Relaxed point defects in Pt3Si2 (Cmcm)

Each is one defect in a periodic cell, named by the atoms that it adds and removes. Nearby atoms may have rearranged, and its site needn't be the most stable one. Unless it was free, the lattice is the bulk crystal's, which may come from another functional.

One interstitial H atom (HPt48Si32), relaxed in PBEsol with the lattice free:
81
Lattice="-6.6052 0.0016 -7.4338 0 0 14.8676 13.2074 12.1145 7.4338" pbc="T T T"
Si -3.277 0.007 -3.473
Pt -1.424 0.439 -1.865
Pt -5.125 0.472 -1.865
Si -1.635 2.914 -1.868
Pt -0.024 4.152 -0.44
Pt 4.928 10.169 -0.442
Si -3.294 0.064 -0.198
Si 1.646 6.033 0.192
Si 6.595 12.061 0.164
Pt -1.635 1.941 0.42
Pt 3.281 8.011 0.417
Si -0.048 3.2 1.853
Si 3.368 3.209 1.853
Pt 3.505 5.648 1.853
Pt -0.208 5.655 1.853
Si 4.926 9.184 1.853
Pt -1.635 1.941 3.285
Pt 1.603 2.004 3.292
Pt 3.281 8.011 3.288
Pt 6.605 8.023 3.276
Si 1.646 6.033 3.513
Si 6.595 12.061 3.541
Si -3.294 0.064 3.903
Si 4.949 6.117 3.913
Pt 3.306 4.123 4.145
Pt -0.024 4.152 4.145
Pt 4.928 10.169 4.147
Pt 8.261 10.185 4.149
Pt -1.424 0.439 5.57
Pt -5.125 0.472 5.57
Si -1.635 2.914 5.573
Si 1.626 2.971 5.586
Pt 3.095 6.498 5.571
Pt 6.791 6.525 5.566
Si 3.277 8.972 5.572
Si 6.619 9.007 5.569
Pt -0.028 4.137 7.006
Pt 3.322 4.107 6.991
Pt 4.949 10.159 6.99
Pt 8.263 10.207 7
Si -3.277 0.007 7.178
Si 4.95 6.117 7.229
Si 1.649 6.014 7.626
Si 6.599 12.093 7.635
Pt -1.663 1.939 7.855
Pt 1.63 1.972 7.866
Pt 3.293 7.994 7.855
Pt 6.626 8.029 7.864
H -4.25 1.204 9.286
Si 3.321 3.119 9.286
Si -0.029 3.159 9.286
Pt -0.199 5.646 9.286
Pt 3.489 5.607 9.286
Si 4.939 9.177 9.286
Si 8.276 9.232 9.286
Pt 8.459 11.705 9.286
Pt 11.379 11.669 9.286
Pt -1.663 1.939 10.718
Pt 1.63 1.972 10.707
Pt 3.293 7.994 10.718
Pt 6.626 8.029 10.709
Si 1.649 6.014 10.947
Si 6.599 12.093 10.938
Si 4.95 6.117 11.344
Pt -0.028 4.137 11.567
Pt 3.322 4.107 11.582
Pt 4.949 10.159 11.582
Pt 8.263 10.207 11.572
Si 1.626 2.971 12.987
Pt 3.095 6.498 13.001
Pt 6.791 6.526 13.007
Si 3.277 8.972 13.001
Si 6.619 9.007 13.004
Pt 3.306 4.123 14.428
Pt 8.261 10.185 14.424
Si 4.949 6.117 14.66
Pt 1.603 2.004 15.28
Pt 6.605 8.023 15.296
Si 8.268 9.17 16.72
Pt 8.436 11.628 16.72
Pt 11.361 11.66 16.72
